Relaxed structures: Ti5Ga2N3

The amount of Sn in Ti5Ga2N3 was varied, by putting it in place of one Ti atom (site 3 of 3) in cells of 40 and 10 atoms. In each cell the atoms and the lattice relaxed.

Ti5Ga2N3 (R-3m), relaxed in LDA (VASP):
{"group": "R-3m", "cell": {"a": 2.961, "c": 46.328}, "sites": [["Ga", "6c", 0, 0, 0.0961], ["N", "3b", 0, 0, 0.5], ["N", "6c", 0, 0, 0.3599], ["Ti", "3a", 0, 0, 0], ["Ti", "6c", 0, 0, 0.1911], ["Ti", "6c", 0, 0, 0.283]]}

Sn substituting for Ti (site 3 of 3) in Ti5Ga2N3 (R-3m), 5% Sn, relaxed in r2SCAN (our DFT code):
{"group": "R3m", "cell": {"a": 5.998, "c": 47.817}, "sites": [["Ga", "3a", 0, 0, 0.0961], ["Ga", "3a", 0, 0, 0.9036], ["Ga", "9b", 0.038, 0.519, 0.0995], ["Ga", "9b", 0.167, 0.3339, 0.237], ["N", "3a", 0, 0, 0.3581], ["N", "3a", 0, 0, 0.5013], ["N", "3a", 0, 0, 0.639], ["N", "9b", 0.0013, 0.5007, 0.501], ["N", "9b", 0.1672, 0.3343, 0.9724], ["N", "9b", 0.1706, 0.3411, 0.69], ["Sn", "3a", 0, 0, 0.7286], ["Ti", "3a", 0, 0, 0.1918], ["Ti", "3a", 0, 0, 0.2821], ["Ti", "3a", 0, 0, 0.809], ["Ti", "3a", 0, 0, 0.9963], ["Ti", "9b", 0.0004, 0.5002, 0.9991], ["Ti", "9b", 0.0029, 0.5015, 0.8104], ["Ti", "9b", 0.0048, 0.5024, 0.7149], ["Ti", "9b", 0.1668, 0.3336, 0.6154], ["Ti", "9b", 0.1671, 0.3342, 0.525]]}

Sn substituting for Ti (site 3 of 3) in Ti5Ga2N3 (R-3m), 5% Sn, relaxed in PBEsol (our DFT code):
{"group": "R3m", "cell": {"a": 5.964, "c": 47.472}, "sites": [["Ga", "3a", 0, 0, 0.0959], ["Ga", "3a", 0, 0, 0.9037], ["Ga", "9b", 0.0354, 0.5177, 0.0993], ["Ga", "9b", 0.167, 0.3339, 0.2371], ["N", "3a", 0, 0, 0.3583], ["N", "3a", 0, 0, 0.5011], ["N", "3a", 0, 0, 0.639], ["N", "9b", 0.0012, 0.5006, 0.5009], ["N", "9b", 0.1669, 0.3337, 0.9724], ["N", "9b", 0.1695, 0.3389, 0.6903], ["Sn", "3a", 0, 0, 0.7276], ["Ti", "3a", 0, 0, 0.1917], ["Ti", "3a", 0, 0, 0.2824], ["Ti", "3a", 0, 0, 0.8092], ["Ti", "3a", 0, 0, 0.9967], ["Ti", "9b", 0.0012, 0.5006, 0.999], ["Ti", "9b", 0.0028, 0.5014, 0.8104], ["Ti", "9b", 0.0039, 0.5019, 0.7147], ["Ti", "9b", 0.1669, 0.3338, 0.6157], ["Ti", "9b", 0.167, 0.334, 0.5249]]}

Sn substituting for Ti (site 3 of 3) in Ti5Ga2N3 (R-3m), 5% Sn, relaxed in HSE06 (our DFT code):
{"group": "R3m", "cell": {"a": 5.959, "c": 47.935}, "sites": [["Ga", "3a", 0, 0, 0.0963], ["Ga", "3a", 0, 0, 0.904], ["Ga", "9b", 0.0008, 0.5004, 0.0962], ["Ga", "9b", 0.1842, 0.3684, 0.2335], ["N", "3a", 0, 0, 0.361], ["N", "3a", 0, 0, 0.4986], ["N", "3a", 0, 0, 0.6423], ["N", "9b", 0.0022, 0.5011, 0.3609], ["N", "9b", 0.0095, 0.5048, 0.6438], ["N", "9b", 0.1673, 0.3345, 0.8322], ["Sn", "3a", 0, 0, 0.2717], ["Ti", "3a", 0, 0, 0.0047], ["Ti", "3a", 0, 0, 0.1907], ["Ti", "3a", 0, 0, 0.7178], ["Ti", "3a", 0, 0, 0.8082], ["Ti", "9b", 0.0005, 0.5003, 0.7178], ["Ti", "9b", 0.001, 0.5005, 0.8083], ["Ti", "9b", 0.1671, 0.3341, 0.3342], ["Ti", "9b", 0.1681, 0.3362, 0.5225], ["Ti", "9b", 0.169, 0.3379, 0.6188]]}

Sn substituting for Ti (site 3 of 3) in Ti5Ga2N3 (R-3m), 20% Sn, relaxed in r2SCAN (our DFT code):
10
Lattice="-3.022 0 0 -1.511 -2.6171 0 1.511 0.8724 17.0881" pbc="T T T"
Ti -1.685 -2.525 0.394
N -1.685 -0.78 1.695
Ti -3.196 -1.653 2.818
Ga -0.174 0.092 4.96
Ti -3.196 -1.653 7.124
N -1.685 -0.78 8.258
Ti -0.174 0.092 9.411
Ga -3.196 -1.653 11.569
Sn -1.685 -0.78 14.292
N -1.685 -0.78 16.467

Sn substituting for Ti (site 3 of 3) in Ti5Ga2N3 (R-3m), 20% Sn, relaxed in PBEsol (our DFT code):
10
Lattice="-3.0042 0 0 -1.5021 -2.6018 0 1.5021 0.8673 16.9665" pbc="T T T"
Ti -1.675 -2.51 0.398
N -1.675 -0.776 1.684
Ti -3.178 -1.643 2.789
Ga -0.173 0.092 4.926
Ti -3.178 -1.643 7.084
N -1.675 -0.776 8.207
Ti -0.173 0.092 9.343
Ga -3.178 -1.643 11.492
Sn -1.675 -0.776 14.18
N -1.675 -0.776 16.337

Sn substituting for Ti (site 3 of 3) in Ti5Ga2N3 (R-3m), 20% Sn, relaxed in LDA (VASP):
10
Lattice="-2.9859 0 0 -1.493 -2.5859 0 1.493 0.862 16.8173" pbc="T T T"
Ti -1.665 -2.495 0.403
N -1.665 -0.771 1.679
Ti -3.158 -1.633 2.777
Ga -0.172 0.091 4.886
Ti -3.158 -1.633 7.016
N -1.665 -0.771 8.132
Ti -0.172 0.091 9.262
Ga -3.158 -1.633 11.379
Sn -1.665 -0.771 14.044
N -1.665 -0.771 16.191

Sn substituting for Ti (site 3 of 3) in Ti5Ga2N3 (R-3m), 20% Sn, relaxed in HSE06 (our DFT code):
10
Lattice="-3.0036 0 0 -1.5018 -2.6012 0 1.5018 0.8671 17.1681" pbc="T T T"
Ti -1.675 -2.51 0.422
N -1.675 -0.775 1.702
Ti -3.177 -1.642 2.827
Ga -0.173 0.092 4.972
Ti -3.177 -1.642 7.149
N -1.675 -0.775 8.273
Ti -0.173 0.092 9.424
Ga -3.177 -1.642 11.596
Sn -1.675 -0.775 14.416
N -1.675 -0.775 16.569
